Relaxed surfaces of LaIrSi (P213)

Miller indices refer to the conventional cell with roughly a = 6.4 Å. A slab's termination, or an adsorbate's site, needn't be the most stable one. Unless it was free, the lattice is the bulk crystal's, which may come from another functional.

A (110) slab (8 Ir, 8 La and 8 Si atoms), relaxed in r2SCAN with the first 8 atoms held:
24
Lattice="6.4114 0 0 0 9.0671 0 0 0 24.4731" pbc="T T F"
Ir 1.127 2.94 11.103
La 5.693 5.55 11.103
Si 3.802 8.224 11.103
La 0.719 0 12.12
La 3.924 2.267 12.354
Si 0.596 3.11 13.37
La 2.487 5.784 13.37
Ir 4.332 8.394 13.37
La 3.741 6.657 8.149
Si 0.609 7.808 8.781
La 2.575 1.442 8.869
Ir 4.412 3.984 9.175
Ir 5.195 9.034 9.44
Si 5.852 2.18 9.675
Si 2.477 4.563 10.233
Ir 2.044 6.875 10.346
Ir 5.25 4.459 14.127
Si 5.683 6.77 14.24
Si 2.646 0.087 14.798
Ir 1.99 2.3 15.034
Ir 1.207 7.35 15.298
La 5.781 0.825 15.604
Si 3.814 3.525 15.693
La 0.536 4.677 16.324

A (110) slab (8 Ir, 8 La and 8 Si atoms), relaxed in r2SCAN with the first 12 atoms held:
24
Lattice="6.4114 0 0 0 9.0671 0 0 0 24.4731" pbc="T T F"
La 3.741 6.657 6.899
Si 0.609 7.808 7.531
La 2.575 1.442 7.619
Ir 4.412 3.984 7.925
Ir 5.195 9.034 8.19
Si 5.852 2.18 8.425
Si 2.477 4.563 8.983
Ir 2.044 6.875 9.096
Ir 1.127 2.94 9.853
La 5.693 5.55 9.853
Si 3.802 8.224 9.853
La 0.719 0 10.87
La 3.902 2.256 11.15
Si 0.631 3.063 12.122
Ir 4.261 8.449 12.133
La 2.535 5.77 12.233
Ir 5.297 4.476 12.862
Si 5.656 6.81 12.969
Si 2.597 0.114 13.592
Ir 2.015 2.342 13.824
Ir 1.172 7.364 14.054
La 5.761 0.834 14.363
Si 3.864 3.541 14.46
La 0.497 4.669 15.101

A (110) slab with CO added as an adsorbate (1 C, 8 Ir, 8 La, 1 O and 8 Si atoms), relaxed in r2SCAN with the first 12 atoms held:
26
Lattice="6.4114 0 0 0 9.0671 0 0 0 24.4731" pbc="T T F"
La 3.741 6.657 6.899
Si 0.609 7.808 7.531
La 2.575 1.442 7.619
Ir 4.412 3.984 7.925
Ir 5.195 9.034 8.19
Si 5.852 2.18 8.425
Si 2.477 4.563 8.983
Ir 2.044 6.875 9.096
Ir 1.127 2.94 9.853
La 5.693 5.55 9.853
Si 3.802 8.224 9.853
La 0.719 0 10.87
La 3.875 2.253 11.148
Si 0.606 3.127 12.109
Ir 4.275 8.452 12.11
La 2.566 5.843 12.283
Ir 5.283 4.534 12.86
Si 5.747 6.856 12.986
Si 2.573 0.126 13.523
Ir 2.028 2.374 13.756
Ir 1.132 7.523 14.344
La 5.749 0.851 14.382
Si 3.888 3.509 14.469
La 0.4 4.515 15.188
C 1.341 6.96 16.083
O 1.364 6.306 17.083
